Relaxed surfaces of TiVO3 (R-3)

Miller indices refer to the conventional cell with roughly a = 5.1 Å, c = 13.9 Å. A slab's termination, or an adsorbate's site, needn't be the most stable one. Unless it was free, the lattice is the bulk crystal's, which may come from another functional.

A (0001) slab with H added as an adsorbate (HO12Ti4V4, net moment 1 μB), relaxed in r2SCAN with the first 11 atoms held:
21
Lattice="5.0526 0 0 -2.5263 4.3757 0 0 0 23.6726" pbc="T T F"
V 0 0 6.577
O 3.245 0.042 7.158
O 0.94 1.545 7.158
O 3.394 2.789 7.158
Ti 0 2.917 8.049
Ti 2.526 1.459 8.435
O -0.85 1.578 9.378
O 1.584 2.851 9.378
O -0.735 4.322 9.378
V 0 0 10.427
V 0 2.917 10.747
O 3.471 0.072 11.79
O 0.852 1.334 11.79
O 3.255 2.971 11.79
Ti 2.527 1.459 12.723
Ti 0 0 13.138
O 1.679 0.088 13.987
O 4.136 1.41 13.987
O 1.763 2.878 13.987
V 0 2.917 14.668
H 0.001 2.918 16.308

A (0001) slab with N added as an adsorbate (NO12Ti4V4, net moment 3 μB), relaxed in r2SCAN with the first 11 atoms held:
21
Lattice="5.0526 0 0 -2.5263 4.3757 0 0 0 23.6726" pbc="T T F"
V 0 0 6.577
O 3.245 0.042 7.158
O 0.94 1.545 7.158
O 3.394 2.789 7.158
Ti 0 2.917 8.049
Ti 2.526 1.459 8.435
O -0.85 1.578 9.378
O 1.584 2.851 9.378
O -0.735 4.322 9.378
V 0 0 10.427
V 0 2.917 10.747
O 3.472 0.075 11.782
O 0.856 1.332 11.782
O 3.252 2.968 11.782
Ti 2.526 1.458 12.722
Ti 2.526 4.375 13.147
O 1.67 0.099 13.972
O 4.132 1.396 13.972
O 1.777 2.879 13.972
V 0 2.917 14.671
N 0 2.917 16.2
